Relaxed structures from a DFT study of a kink in the A step (close-packed, with a square microfacet) on the (111) surface of Rh (Fm-3m); unreconstructed, from the vicinal (9 7 13) surface with kinks 6.7 Å apart and terraces 8.9 Å wide

They can include metastable forms, forms that only their symmetry keeps from distorting, and reference structures, such as a clean host or a free molecule. Many lattices were held, and may come from another functional.

A slab (21 Rh atoms), relaxed in PBEsol:
21
Lattice="2.6686 0 0 1.3343 8.7497 0 0 0 23.5" pbc="T T F"
Rh 1.334 3.938 6.12
Rh 2.669 6.111 6.649
Rh 1.334 8.328 7.198
Rh 1.334 1.82 7.663
Rh 2.669 4.053 8.323
Rh 1.334 6.324 8.92
Rh 2.669 8.56 9.456
Rh 2.669 2.032 9.993
Rh 1.334 4.277 10.584
Rh 2.669 6.511 11.204
Rh 0 0 11.75
Rh 1.334 2.239 12.296
Rh 2.669 4.473 12.916
Rh 1.334 6.717 13.507
Rh 1.334 0.19 14.044
Rh 2.669 2.425 14.58
Rh 1.334 4.696 15.177
Rh 2.669 6.929 15.837
Rh 2.669 0.421 16.302
Rh 1.334 2.639 16.851
Rh 2.669 4.812 17.38

A slab (55 Rh atoms), relaxed in PBEsol:
55
Lattice="7.0605 0 0 1.513 8.7205 0 0 0 23.8" pbc="T T F"
Rh 1.996 3.426 6.154
Rh 6.581 4.24 6.356
Rh 4.053 5.031 6.547
Rh 1.513 5.887 6.746
Rh 6.046 6.707 6.95
Rh 3.539 7.544 7.157
Rh 8.093 8.392 7.365
Rh 4.062 0.504 7.565
Rh 1.53 1.35 7.711
Rh 6.06 2.201 7.936
Rh 3.557 3.028 8.143
Rh 1.003 3.899 8.438
Rh 5.531 4.752 8.667
Rh 3.025 5.607 8.887
Rh 7.557 6.466 9.1
Rh 5.036 7.31 9.311
Rh 2.523 8.158 9.515
Rh 5.554 0.275 9.712
Rh 3.027 1.12 9.92
Rh 0.507 1.963 10.139
Rh 5.043 2.803 10.346
Rh 2.524 3.648 10.571
Rh 7.054 4.5 10.808
Rh 4.527 5.35 11.037
Rh 2.007 6.185 11.254
Rh 6.551 7.033 11.485
Rh 4.028 7.876 11.697
Rh 0 0 11.9
Rh 4.546 0.845 12.103
Rh 2.023 1.687 12.315
Rh 6.567 2.536 12.546
Rh 4.047 3.371 12.763
Rh 1.519 4.22 12.992
Rh 6.049 5.073 13.229
Rh 3.531 5.917 13.454
Rh 8.066 6.757 13.661
Rh 5.546 7.601 13.88
Rh 3.019 8.446 14.088
Rh 6.05 0.563 14.285
Rh 3.537 1.41 14.489
Rh 1.017 2.254 14.7
Rh 5.548 3.114 14.913
Rh 3.042 3.968 15.133
Rh 7.57 4.822 15.362
Rh 5.017 5.693 15.657
Rh 2.513 6.52 15.864
Rh 7.043 7.37 16.089
Rh 4.512 8.216 16.235
Rh 0.48 0.329 16.435
Rh 5.035 1.177 16.643
Rh 2.527 2.014 16.85
Rh 7.061 2.834 17.054
Rh 4.52 3.69 17.253
Rh 1.993 4.481 17.444
Rh 6.577 5.295 17.646

A slab (16 Rh atoms), relaxed in PBEsol:
16
Lattice="2.6686 0 0 1.3343 8.7497 0 0 0 20.6" pbc="T T F"
Rh 2.001 0.76 6.132
Rh 0.667 2.941 6.638
Rh 2.001 5.169 7.176
Rh 3.336 7.414 7.651
Rh 0.667 0.901 8.341
Rh 2.001 3.17 8.909
Rh 3.336 5.409 9.432
Rh 2.001 7.628 10.002
Rh 2.001 1.122 10.598
Rh 0.667 3.34 11.168
Rh 2.001 5.579 11.691
Rh 3.336 7.848 12.259
Rh 0.667 1.335 12.949
Rh 2.001 3.581 13.424
Rh 3.336 5.808 13.962
Rh 2.001 7.989 14.468

A slab (42 Rh atoms), relaxed in PBEsol:
42
Lattice="7.0605 0 0 1.513 8.7205 0 0 0 20.9" pbc="T T F"
Rh 5.266 0.189 6.132
Rh 2.791 1.015 6.331
Rh 7.328 1.801 6.52
Rh 4.787 2.663 6.716
Rh 2.253 3.487 6.915
Rh 6.808 4.323 7.116
Rh 4.306 5.178 7.325
Rh 1.789 6.003 7.526
Rh 6.318 6.85 7.667
Rh 3.779 7.705 7.916
Rh 8.335 8.536 8.13
Rh 4.288 0.681 8.411
Rh 1.753 1.538 8.642
Rh 6.303 2.382 8.862
Rh 3.781 3.245 9.074
Rh 1.259 4.089 9.274
Rh 5.805 4.934 9.472
Rh 3.282 5.781 9.681
Rh 7.815 6.616 9.896
Rh 5.298 7.458 10.126
Rh 2.77 8.302 10.327
Rh 5.804 0.419 10.573
Rh 3.276 1.262 10.774
Rh 0.759 2.105 11.004
Rh 5.291 2.939 11.219
Rh 2.769 3.787 11.428
Rh 7.314 4.631 11.626
Rh 4.792 5.476 11.826
Rh 2.271 6.338 12.038
Rh 6.821 7.183 12.258
Rh 4.286 8.04 12.489
Rh 0.239 0.185 12.77
Rh 4.794 1.015 12.984
Rh 2.255 1.87 13.233
Rh 6.784 2.717 13.374
Rh 4.267 3.543 13.575
Rh 1.766 4.397 13.784
Rh 6.32 5.233 13.985
Rh 3.786 6.057 14.184
Rh 1.245 6.92 14.38
Rh 5.782 7.705 14.569
Rh 3.308 8.531 14.768
